Relaxed structures from a DFT study of Pb on Ru's site at the top of the slip by 1/3[-12-10] on (10-10) in Ru (P63/mmc)

They can include metastable forms and reference structures, such as a clean host or a free molecule. Learned potentials proposed many of the starting structures, and made any amorphous part.

A guest at one site (PbRu143), relaxed in r2SCAN with the slip held:
144
Lattice="5.4086 -8.5252 0 5.4086 8.5252 0 0.2704 0 21.2724" pbc="T T T"
Ru 5.408 -5.329 0.712
Ru 2.704 -1.065 0.709
Ru 5.41 -1.065 0.711
Ru 8.113 -1.065 0.71
Ru 2.704 3.196 0.709
Ru 5.41 3.196 0.711
Ru 8.113 3.196 0.71
Ru 5.408 7.46 0.712
Ru 4.056 -3.196 1.485
Ru 6.761 -3.197 1.486
Ru 1.349 1.066 1.485
Ru 4.059 1.066 1.486
Ru 6.763 1.066 1.487
Ru 9.464 1.066 1.488
Ru 4.056 5.328 1.485
Ru 6.761 5.328 1.486
Ru 4.056 -5.328 3.038
Ru 6.761 -5.327 3.039
Ru 1.353 -1.067 3.039
Ru 4.056 -1.067 3.039
Ru 6.761 -1.066 3.038
Ru 9.465 -1.066 3.038
Ru 4.056 3.198 3.039
Ru 6.761 3.197 3.038
Ru 5.411 -7.46 3.834
Ru 2.704 -3.195 3.826
Ru 5.408 -3.197 3.819
Ru 8.113 -3.199 3.826
Ru 2.703 1.066 3.826
Ru 5.407 1.066 3.832
Ru 8.113 1.066 3.826
Ru 5.408 5.329 3.819
Ru 5.405 -5.326 5.385
Ru 2.705 -1.063 5.397
Ru 5.411 -1.069 5.384
Ru 8.114 -1.075 5.396
Ru 2.705 3.194 5.397
Ru 5.411 3.2 5.384
Ru 8.114 3.206 5.396
Ru 5.405 7.457 5.385
Ru 1.326 1.066 6.138
Ru 4.084 1.066 6.126
Ru 4.062 -3.211 6.172
Ru 6.756 -3.185 6.168
Ru 6.76 1.066 6.184
Ru 9.462 1.066 6.181
Ru 4.062 5.342 6.172
Ru 6.756 5.317 6.168
Ru 6.745 -5.251 7.646
Ru 1.336 -1.142 7.646
Ru 4.071 -1.144 7.646
Ru 4.071 3.276 7.646
Ru 4.058 -5.321 7.672
Ru 6.761 -1.082 7.665
Ru 9.466 -1.073 7.672
Ru 6.761 3.213 7.665
Ru 8.108 1.066 8.529
Ru 5.3 -7.46 8.589
Ru 2.702 -3.203 8.573
Ru 5.41 -3.192 8.592
Ru 8.111 -3.191 8.573
Pb 2.708 1.066 8.617
Ru 5.52 1.066 8.602
Ru 5.41 5.323 8.592
Ru 4.335 -5.348 10.241
Ru 7.006 -5.231 10.244
Ru 1.597 -1.163 10.244
Ru 7.025 -1.036 10.23
Ru 9.743 -1.046 10.241
Ru 7.025 3.168 10.23
Ru 4.35 -1.112 10.252
Ru 4.35 3.244 10.252
Ru 5.701 -7.46 11.137
Ru 2.978 -3.215 11.135
Ru 5.672 -3.195 11.137
Ru 8.386 -3.179 11.135
Ru 5.667 1.066 11.149
Ru 8.384 1.066 11.123
Ru 5.672 5.326 11.137
Ru 2.973 1.066 11.213
Ru 5.676 -5.327 12.617
Ru 2.975 -1.086 12.602
Ru 5.683 -1.065 12.616
Ru 8.382 -1.059 12.6
Ru 2.975 3.218 12.602
Ru 5.683 3.196 12.616
Ru 8.382 3.191 12.6
Ru 5.676 7.458 12.617
Ru 4.323 -3.2 13.406
Ru 7.034 -3.195 13.404
Ru 1.622 1.066 13.413
Ru 4.326 1.066 13.412
Ru 7.034 1.066 13.398
Ru 9.737 1.066 13.391
Ru 4.323 5.332 13.406
Ru 7.034 5.326 13.404
Ru 4.325 -5.332 14.971
Ru 7.032 -5.326 14.974
Ru 1.624 -1.067 14.974
Ru 4.325 -1.067 14.974
Ru 7.033 -1.062 14.973
Ru 9.734 -1.062 14.971
Ru 4.325 3.198 14.974
Ru 7.033 3.194 14.973
Ru 5.679 -7.46 15.755
Ru 2.974 -3.199 15.753
Ru 5.679 -3.197 15.751
Ru 8.383 -3.195 15.753
Ru 2.974 1.066 15.756
Ru 5.68 1.066 15.756
Ru 8.384 1.066 15.753
Ru 5.679 5.328 15.751
Ru 5.677 -5.327 17.305
Ru 2.975 -1.066 17.305
Ru 5.68 -1.067 17.304
Ru 8.384 -1.065 17.306
Ru 2.975 3.197 17.305
Ru 5.68 3.198 17.304
Ru 8.384 3.197 17.306
Ru 5.677 7.458 17.305
Ru 4.326 -3.197 18.084
Ru 7.031 -3.197 18.084
Ru 1.621 1.066 18.083
Ru 4.329 1.066 18.084
Ru 7.031 1.066 18.085
Ru 9.736 1.066 18.085
Ru 4.326 5.328 18.084
Ru 7.031 5.328 18.084
Ru 4.328 -5.328 19.646
Ru 7.031 -5.328 19.645
Ru 1.623 -1.066 19.645
Ru 4.326 -1.065 19.645
Ru 7.031 -1.066 19.646
Ru 9.736 -1.066 19.646
Ru 4.326 3.197 19.645
Ru 7.031 3.197 19.646
Ru 5.681 -7.46 20.42
Ru 2.975 -3.196 20.418
Ru 5.679 -3.197 20.419
Ru 8.383 -3.198 20.418
Ru 2.974 1.066 20.419
Ru 5.677 1.066 20.419
Ru 8.383 1.066 20.417
Ru 5.679 5.328 20.419

A guest at one site (PbRu143), relaxed in r2SCAN with the slip held:
144
Lattice="5.4086 -8.5252 0 5.4086 8.5252 0 0.2704 0 21.2724" pbc="T T T"
Ru 5.407 -5.328 0.704
Ru 2.704 -1.066 0.708
Ru 5.409 -1.065 0.707
Ru 8.112 -1.065 0.708
Ru 2.706 3.197 0.704
Ru 5.411 3.197 0.707
Ru 8.111 3.197 0.709
Ru 5.409 7.459 0.707
Ru 4.054 -3.199 1.484
Ru 6.76 -3.199 1.488
Ru 1.352 1.067 1.488
Ru 4.059 1.068 1.482
Ru 6.761 1.068 1.487
Ru 9.463 1.068 1.484
Ru 4.059 5.326 1.482
Ru 6.761 5.326 1.487
Ru 4.068 -5.328 3.049
Ru 1.353 -1.068 3.038
Ru 4.057 -1.066 3.035
Ru 6.761 -1.063 3.038
Ru 9.465 -1.065 3.035
Ru 4.044 3.197 3.047
Ru 6.761 3.197 3.036
Ru 6.76 -5.328 3.056
Ru 5.405 -7.469 3.822
Ru 2.707 -3.202 3.82
Ru 5.405 -3.188 3.822
Ru 8.115 -3.186 3.823
Ru 2.706 1.055 3.823
Ru 5.407 1.069 3.819
Ru 8.116 1.07 3.82
Ru 5.407 5.325 3.819
Ru 5.359 -5.328 5.344
Ru 2.754 3.197 5.334
Ru 2.718 -1.087 5.382
Ru 5.397 -1.049 5.38
Ru 8.126 -1.045 5.382
Ru 5.408 3.197 5.395
Ru 8.109 3.197 5.394
Ru 5.397 7.443 5.38
Ru 4.057 -3.2 6.196
Ru 6.766 -3.121 6.151
Ru 1.357 0.99 6.151
Ru 4.054 1.068 6.181
Ru 6.758 1.066 6.181
Ru 9.466 1.069 6.196
Ru 4.054 5.326 6.181
Ru 6.758 5.328 6.181
Ru 3.995 -5.328 7.704
Ru 1.357 -1.078 7.662
Ru 4.066 -1.064 7.652
Ru 6.765 -1.054 7.662
Ru 9.475 -1.068 7.652
Ru 4.105 3.197 7.684
Ru 6.763 3.197 7.664
Pb 6.743 -5.328 7.76
Ru 5.358 -7.603 8.619
Ru 2.688 -3.166 8.557
Ru 5.358 -3.054 8.619
Ru 8.175 -3.057 8.614
Ru 2.766 0.926 8.614
Ru 8.097 1.035 8.557
Ru 5.414 1.06 8.564
Ru 5.414 5.334 8.564
Ru 4.344 -5.328 10.25
Ru 1.605 -1.061 10.233
Ru 7.014 -1.07 10.233
Ru 9.724 -1.085 10.23
Ru 4.316 -1.046 10.23
Ru 4.333 3.197 10.246
Ru 7.044 3.197 10.226
Ru 7.053 -5.328 10.372
Ru 5.668 -7.455 11.149
Ru 2.979 -3.201 11.119
Ru 5.668 -3.202 11.149
Ru 8.389 -3.204 11.149
Ru 2.98 1.072 11.149
Ru 5.68 1.074 11.127
Ru 8.388 1.07 11.119
Ru 5.68 5.319 11.127
Ru 5.672 -5.328 12.629
Ru 2.971 -1.068 12.597
Ru 5.676 -1.063 12.6
Ru 8.38 -1.064 12.597
Ru 2.987 3.197 12.618
Ru 5.685 3.197 12.606
Ru 8.384 3.197 12.6
Ru 5.676 7.457 12.6
Ru 4.323 -3.194 13.402
Ru 7.031 -3.19 13.407
Ru 1.622 1.059 13.407
Ru 4.33 1.063 13.402
Ru 7.032 1.065 13.394
Ru 9.732 1.063 13.402
Ru 4.33 5.331 13.402
Ru 7.032 5.329 13.394
Ru 4.324 -5.328 14.977
Ru 7.032 -5.328 14.975
Ru 1.622 -1.068 14.967
Ru 4.326 -1.065 14.967
Ru 7.03 -1.064 14.967
Ru 9.735 -1.066 14.967
Ru 4.33 3.197 14.976
Ru 7.033 3.197 14.965
Ru 5.678 -7.46 15.751
Ru 2.974 -3.196 15.751
Ru 5.678 -3.196 15.751
Ru 8.383 -3.197 15.752
Ru 2.975 1.065 15.752
Ru 5.68 1.066 15.751
Ru 8.382 1.065 15.751
Ru 5.68 5.328 15.751
Ru 5.678 -5.328 17.303
Ru 2.974 -1.065 17.302
Ru 5.679 -1.066 17.302
Ru 8.383 -1.066 17.302
Ru 2.976 3.197 17.302
Ru 5.681 3.197 17.306
Ru 8.382 3.197 17.305
Ru 5.679 7.46 17.302
Ru 4.326 -3.197 18.081
Ru 7.031 -3.196 18.08
Ru 1.622 1.065 18.08
Ru 4.328 1.066 18.081
Ru 7.031 1.065 18.079
Ru 9.734 1.066 18.081
Ru 4.328 5.328 18.081
Ru 7.031 5.329 18.079
Ru 4.33 -5.328 19.646
Ru 7.03 -5.328 19.645
Ru 1.623 -1.066 19.641
Ru 4.327 -1.066 19.643
Ru 7.031 -1.065 19.641
Ru 9.735 -1.066 19.643
Ru 4.324 3.197 19.647
Ru 7.031 3.197 19.641
Ru 5.68 -7.461 20.416
Ru 2.976 -3.197 20.418
Ru 5.68 -3.196 20.416
Ru 8.382 -3.196 20.417
Ru 2.973 1.065 20.417
Ru 5.678 1.066 20.418
Ru 8.385 1.066 20.418
Ru 5.678 5.328 20.418

A guest at one site (PbRu143), relaxed in r2SCAN with the slip held:
144
Lattice="5.4086 -8.5252 0 5.4086 8.5252 0 0.2704 0 21.2724" pbc="T T T"
Ru 5.409 -5.326 0.706
Ru 2.704 -1.068 0.706
Ru 5.41 -1.064 0.702
Ru 8.111 -1.065 0.704
Ru 2.704 3.199 0.706
Ru 5.41 3.196 0.702
Ru 8.111 3.196 0.704
Ru 5.409 7.458 0.706
Ru 4.057 -3.197 1.48
Ru 6.76 -3.198 1.489
Ru 1.352 1.066 1.486
Ru 4.058 1.066 1.499
Ru 6.761 1.066 1.481
Ru 9.463 1.066 1.498
Ru 4.057 5.328 1.48
Ru 6.76 5.329 1.489
Ru 4.056 -5.322 3.031
Ru 6.76 -5.326 3.04
Ru 1.352 -1.067 3.04
Ru 4.057 -1.072 3.033
Ru 6.761 -1.064 3.04
Ru 9.465 -1.072 3.031
Ru 4.057 3.204 3.033
Ru 6.761 3.195 3.04
Ru 5.379 -7.46 3.76
Ru 2.707 -3.211 3.811
Ru 5.405 -3.183 3.812
Ru 8.115 -3.183 3.811
Ru 2.735 1.066 3.759
Ru 5.399 1.066 3.833
Ru 8.123 1.066 3.831
Ru 5.405 5.314 3.812
Ru 5.37 -5.252 5.38
Ru 2.743 -1.144 5.382
Ru 5.409 -1.081 5.401
Ru 8.112 -1.082 5.399
Ru 5.409 3.212 5.401
Ru 8.112 3.213 5.399
Ru 2.743 3.275 5.382
Ru 5.37 7.383 5.38
Ru 4.055 -3.199 6.207
Ru 6.759 -3.193 6.186
Pb 1.357 1.066 6.208
Ru 4.143 1.066 6.205
Ru 6.761 1.066 6.181
Ru 9.38 1.066 6.205
Ru 4.055 5.33 6.207
Ru 6.759 5.325 6.186
Ru 4.069 -5.328 7.677
Ru 6.759 -5.218 7.742
Ru 1.35 -1.176 7.742
Ru 4.043 -1.077 7.675
Ru 6.763 -1.063 7.669
Ru 9.478 -1.066 7.677
Ru 4.043 3.208 7.675
Ru 6.763 3.195 7.669
Ru 2.699 -3.254 8.583
Ru 5.397 -3.133 8.575
Ru 8.108 -3.14 8.583
Ru 5.428 1.066 8.568
Ru 8.101 1.066 8.569
Ru 5.397 5.265 8.575
Ru 5.401 -7.46 8.655
Ru 2.737 1.066 8.661
Ru 4.325 -5.303 10.241
Ru 4.327 -1.062 10.242
Ru 7.032 -1.054 10.233
Ru 9.733 -1.091 10.241
Ru 4.327 3.193 10.242
Ru 7.032 3.185 10.233
Ru 7.033 -5.39 10.26
Ru 1.624 -1.004 10.26
Ru 2.967 -3.19 11.127
Ru 5.69 -3.204 11.123
Ru 8.376 -3.204 11.127
Ru 5.671 1.066 11.131
Ru 8.391 1.066 11.124
Ru 5.69 5.335 11.123
Ru 5.652 -7.46 11.161
Ru 2.993 1.066 11.155
Ru 5.675 -5.327 12.607
Ru 2.98 -1.067 12.61
Ru 5.678 -1.067 12.6
Ru 8.383 -1.067 12.601
Ru 2.98 3.198 12.61
Ru 5.678 3.198 12.6
Ru 8.383 3.199 12.601
Ru 5.675 7.458 12.607
Ru 4.328 -3.198 13.393
Ru 7.032 -3.195 13.396
Ru 1.62 1.066 13.399
Ru 4.334 1.066 13.413
Ru 7.03 1.066 13.39
Ru 9.727 1.066 13.41
Ru 4.328 5.33 13.393
Ru 7.032 5.327 13.396
Ru 4.326 -5.327 14.968
Ru 7.031 -5.327 14.967
Ru 1.623 -1.066 14.967
Ru 4.328 -1.067 14.968
Ru 7.031 -1.067 14.967
Ru 9.734 -1.067 14.968
Ru 4.328 3.199 14.968
Ru 7.031 3.198 14.967
Ru 5.678 -7.46 15.749
Ru 2.975 -3.197 15.747
Ru 5.679 -3.197 15.748
Ru 8.384 -3.197 15.747
Ru 2.976 1.066 15.75
Ru 5.68 1.066 15.75
Ru 8.382 1.066 15.75
Ru 5.679 5.328 15.748
Ru 5.678 -5.328 17.3
Ru 2.975 -1.066 17.299
Ru 5.68 -1.066 17.3
Ru 8.383 -1.066 17.299
Ru 2.975 3.197 17.299
Ru 5.68 3.197 17.3
Ru 8.383 3.198 17.299
Ru 5.678 7.459 17.3
Ru 4.327 -3.197 18.078
Ru 7.031 -3.199 18.076
Ru 1.622 1.066 18.079
Ru 4.326 1.066 18.079
Ru 7.031 1.066 18.077
Ru 9.736 1.066 18.079
Ru 4.327 5.328 18.078
Ru 7.031 5.33 18.076
Ru 4.327 -5.33 19.642
Ru 7.031 -5.329 19.641
Ru 1.623 -1.065 19.641
Ru 4.326 -1.064 19.642
Ru 7.031 -1.067 19.641
Ru 9.736 -1.064 19.642
Ru 4.326 3.196 19.642
Ru 7.031 3.199 19.641
Ru 5.678 -7.46 20.412
Ru 2.975 -3.197 20.412
Ru 5.678 -3.197 20.412
Ru 8.384 -3.197 20.412
Ru 2.975 1.066 20.412
Ru 5.681 1.066 20.412
Ru 8.381 1.066 20.414
Ru 5.678 5.329 20.412

A guest at one site (PbRu143), relaxed in r2SCAN with the slip held:
144
Lattice="5.4086 -8.5252 0 5.4086 8.5252 0 0.2704 0 21.2724" pbc="T T T"
Ru 5.328 -5.328 0.706
Ru 2.704 -1.064 0.716
Ru 5.409 -1.066 0.701
Ru 8.113 -1.067 0.716
Pb 2.704 3.197 0.708
Ru 5.489 3.197 0.706
Ru 8.113 3.197 0.727
Ru 5.409 7.459 0.701
Ru 4.053 -3.187 1.499
Ru 6.724 -3.117 1.527
Ru 1.316 0.986 1.527
Ru 4.093 0.986 1.526
Ru 6.765 1.056 1.5
Ru 9.461 1.056 1.499
Ru 6.765 5.337 1.5
Ru 4.093 5.408 1.526
Ru 4.061 -5.328 3.056
Ru 6.729 -5.328 3.129
Ru 1.352 -1.084 3.072
Ru 4.057 -1.084 3.072
Ru 6.761 -1.047 3.072
Ru 9.465 -1.047 3.072
Ru 4.088 3.197 3.128
Ru 6.756 3.197 3.056
Ru 2.704 -3.196 3.844
Ru 8.113 -3.192 3.84
Ru 2.704 1.061 3.84
Ru 8.113 1.064 3.844
Ru 5.407 -7.468 3.853
Ru 5.407 -3.189 3.853
Ru 5.41 1.058 3.853
Ru 5.41 5.336 3.853
Ru 5.408 -5.328 5.405
Ru 2.704 -1.064 5.412
Ru 5.408 -1.066 5.422
Ru 8.113 -1.067 5.412
Ru 2.705 3.197 5.416
Ru 5.409 3.197 5.405
Ru 8.113 3.197 5.416
Ru 5.408 7.46 5.422
Ru 4.055 -3.196 6.216
Ru 6.759 -3.197 6.212
Ru 1.351 1.066 6.212
Ru 4.058 1.065 6.212
Ru 6.762 1.065 6.216
Ru 9.463 1.065 6.216
Ru 4.058 5.328 6.212
Ru 6.762 5.329 6.216
Ru 4.054 -5.328 7.683
Ru 6.759 -5.328 7.684
Ru 1.354 -1.064 7.684
Ru 4.055 -1.064 7.685
Ru 6.762 -1.068 7.684
Ru 9.463 -1.067 7.685
Ru 4.058 3.197 7.684
Ru 6.764 3.197 7.683
Ru 5.407 -7.457 8.568
Ru 2.704 -3.195 8.57
Ru 5.407 -3.199 8.568
Ru 8.112 -3.2 8.57
Ru 2.704 1.069 8.57
Ru 5.41 1.069 8.568
Ru 8.113 1.064 8.57
Ru 5.41 5.325 8.568
Ru 4.328 -5.328 10.236
Ru 7.03 -5.328 10.234
Ru 1.622 -1.065 10.237
Ru 4.328 -1.065 10.235
Ru 7.031 -1.067 10.237
Ru 9.736 -1.066 10.235
Ru 4.328 3.197 10.233
Ru 7.029 3.197 10.236
Ru 5.678 -7.46 11.12
Ru 2.975 -3.197 11.118
Ru 5.678 -3.197 11.12
Ru 8.384 -3.198 11.12
Ru 2.975 1.067 11.12
Ru 5.679 1.066 11.12
Ru 8.383 1.066 11.118
Ru 5.679 5.328 11.12
Ru 5.68 -5.328 12.592
Ru 2.975 -1.065 12.59
Ru 5.679 -1.066 12.593
Ru 8.384 -1.066 12.59
Ru 2.975 3.197 12.592
Ru 5.677 3.197 12.594
Ru 8.383 3.197 12.589
Ru 5.679 7.46 12.593
Ru 4.327 -3.196 13.385
Ru 7.032 -3.196 13.384
Ru 1.623 1.065 13.384
Ru 4.326 1.064 13.385
Ru 7.031 1.065 13.385
Ru 9.736 1.065 13.385
Ru 4.326 5.329 13.385
Ru 7.031 5.329 13.385
Ru 4.325 -5.328 14.954
Ru 7.031 -5.328 14.951
Ru 1.623 -1.067 14.956
Ru 4.326 -1.067 14.956
Ru 7.032 -1.065 14.956
Ru 9.735 -1.065 14.956
Ru 4.327 3.197 14.95
Ru 7.034 3.197 14.953
Ru 5.677 -7.457 15.734
Ru 2.975 -3.2 15.737
Ru 5.677 -3.199 15.734
Ru 8.383 -3.197 15.737
Ru 2.975 1.066 15.737
Ru 5.681 1.068 15.734
Ru 8.383 1.068 15.737
Ru 5.681 5.326 15.734
Ru 5.687 -5.328 17.298
Ru 2.975 -1.071 17.287
Ru 5.679 -1.066 17.285
Ru 8.383 -1.061 17.287
Ru 2.975 3.197 17.296
Ru 5.671 3.197 17.298
Ru 8.383 3.197 17.28
Ru 5.679 7.459 17.285
Ru 4.328 -3.201 18.069
Ru 7.027 -3.185 18.066
Ru 1.619 1.053 18.066
Ru 4.331 1.054 18.066
Ru 7.03 1.069 18.069
Ru 9.737 1.07 18.069
Ru 4.331 5.34 18.066
Ru 7.03 5.324 18.069
Ru 4.33 -5.328 19.64
Ru 6.984 -5.328 19.573
Ru 1.61 -1.088 19.631
Ru 4.34 -1.088 19.631
Ru 7.018 -1.043 19.631
Ru 9.748 -1.043 19.631
Ru 4.374 3.197 19.572
Ru 7.028 3.197 19.639
Ru 5.682 -7.468 20.419
Ru 2.975 -3.196 20.417
Ru 5.682 -3.189 20.419
Ru 8.383 -3.111 20.371
Ru 2.975 0.98 20.371
Ru 5.676 1.058 20.419
Ru 8.383 1.065 20.417
Ru 5.676 5.336 20.419

A guest at one site (PbRu143), relaxed in r2SCAN with the slip held:
144
Lattice="5.4086 -8.5252 0 5.4086 8.5252 0 0.2704 0 21.2724" pbc="T T T"
Ru 2.706 -1.082 0.737
Ru 5.407 -1.05 0.737
Ru 8.115 -1.049 0.737
Ru 5.401 3.197 0.719
Ru 8.12 3.197 0.719
Ru 5.407 7.443 0.737
Ru 5.374 -5.328 0.795
Ru 2.738 3.197 0.794
Ru 4.056 -3.19 1.516
Ru 6.761 -3.193 1.502
Ru 1.352 1.062 1.502
Ru 4.057 1.058 1.516
Ru 6.76 1.065 1.507
Ru 9.464 1.058 1.516
Ru 4.057 5.336 1.516
Ru 6.76 5.328 1.507
Ru 4.056 -5.328 3.05
Ru 4.057 3.197 3.05
Ru 6.761 -5.328 3.061
Ru 1.352 -1.063 3.056
Ru 4.057 -1.066 3.066
Ru 6.761 -1.068 3.056
Ru 9.465 -1.065 3.066
Ru 6.761 3.197 3.066
Ru 5.409 -7.462 3.844
Ru 2.703 -3.198 3.846
Ru 5.409 -3.195 3.844
Ru 8.113 -3.195 3.843
Ru 2.704 1.064 3.843
Ru 5.41 1.066 3.845
Ru 8.111 1.066 3.846
Ru 5.41 5.328 3.845
Ru 5.406 -5.328 5.418
Ru 2.705 -1.065 5.415
Ru 5.408 -1.066 5.415
Ru 8.113 -1.066 5.415
Ru 2.707 3.197 5.417
Ru 5.412 3.197 5.415
Ru 8.11 3.197 5.417
Ru 5.408 7.46 5.415
Ru 4.057 -3.197 6.207
Ru 6.761 -3.197 6.206
Ru 1.352 1.066 6.206
Ru 4.056 1.066 6.206
Ru 6.761 1.065 6.206
Ru 9.465 1.066 6.207
Ru 4.056 5.328 6.206
Ru 6.761 5.329 6.206
Ru 4.056 -5.328 7.68
Ru 6.761 -5.328 7.677
Ru 1.353 -1.064 7.681
Ru 4.057 -1.065 7.679
Ru 6.761 -1.068 7.681
Ru 9.465 -1.066 7.679
Ru 4.057 3.197 7.679
Ru 6.759 3.197 7.681
Ru 5.41 -7.459 8.564
Ru 2.705 -3.197 8.564
Ru 5.41 -3.197 8.564
Ru 8.112 -3.198 8.565
Ru 2.703 1.067 8.565
Ru 5.408 1.066 8.565
Ru 8.114 1.066 8.564
Ru 5.408 5.328 8.565
Ru 4.329 -5.328 10.232
Ru 7.032 -5.328 10.231
Ru 1.622 -1.065 10.228
Ru 4.326 -1.066 10.23
Ru 7.03 -1.066 10.228
Ru 9.735 -1.065 10.23
Ru 4.325 3.197 10.232
Ru 7.032 3.197 10.227
Ru 5.679 -7.461 11.115
Ru 2.974 -3.196 11.115
Ru 5.679 -3.196 11.115
Ru 8.383 -3.195 11.115
Ru 2.974 1.064 11.115
Ru 5.68 1.064 11.114
Ru 8.382 1.065 11.115
Ru 5.68 5.33 11.114
Ru 5.679 -5.328 12.582
Ru 2.974 -1.066 12.588
Ru 5.68 -1.065 12.588
Ru 8.382 -1.065 12.588
Ru 2.975 3.197 12.581
Ru 5.684 3.197 12.584
Ru 8.378 3.197 12.586
Ru 5.68 7.459 12.588
Ru 4.324 -3.199 13.378
Ru 7.031 -3.197 13.382
Ru 1.622 1.066 13.382
Ru 4.33 1.068 13.378
Ru 7.031 1.068 13.382
Ru 9.733 1.068 13.378
Ru 4.33 5.326 13.378
Ru 7.031 5.326 13.382
Ru 1.623 -1.072 14.95
Ru 4.327 -1.065 14.947
Ru 7.031 -1.06 14.95
Ru 9.735 -1.066 14.947
Ru 7.031 3.197 14.942
Ru 4.337 -5.328 14.959
Ru 7.031 -5.328 14.96
Ru 4.317 3.197 14.959
Ru 5.675 -7.473 15.732
Ru 2.976 -3.201 15.734
Ru 5.675 -3.183 15.732
Ru 8.387 -3.184 15.732
Ru 2.978 1.052 15.732
Ru 5.678 1.07 15.734
Ru 8.384 1.07 15.734
Ru 5.678 5.324 15.734
Ru 5.635 -5.328 17.226
Ru 3.019 3.197 17.225
Ru 2.988 -1.089 17.283
Ru 5.665 -1.042 17.283
Ru 8.397 -1.042 17.283
Ru 5.675 3.197 17.293
Ru 8.387 3.197 17.293
Ru 5.665 7.436 17.283
Ru 7.031 -3.109 18.029
Ru 1.623 0.977 18.029
Ru 4.33 -3.189 18.078
Ru 4.324 1.058 18.078
Ru 7.031 1.065 18.076
Ru 9.738 1.058 18.078
Ru 4.324 5.336 18.078
Ru 7.031 5.329 18.076
Ru 4.244 -5.328 19.638
Pb 7.031 -5.328 19.638
Ru 1.623 -1.064 19.647
Ru 4.327 -1.066 19.632
Ru 7.031 -1.067 19.647
Ru 9.735 -1.066 19.632
Ru 4.41 3.197 19.637
Ru 7.031 3.197 19.658
Ru 2.97 -3.185 20.423
Ru 5.684 1.054 20.424
Ru 8.379 1.054 20.423
Ru 5.684 5.34 20.424
Ru 5.641 -7.538 20.452
Ru 5.641 -3.119 20.452
Ru 8.42 -3.119 20.451
Ru 3.012 0.987 20.451
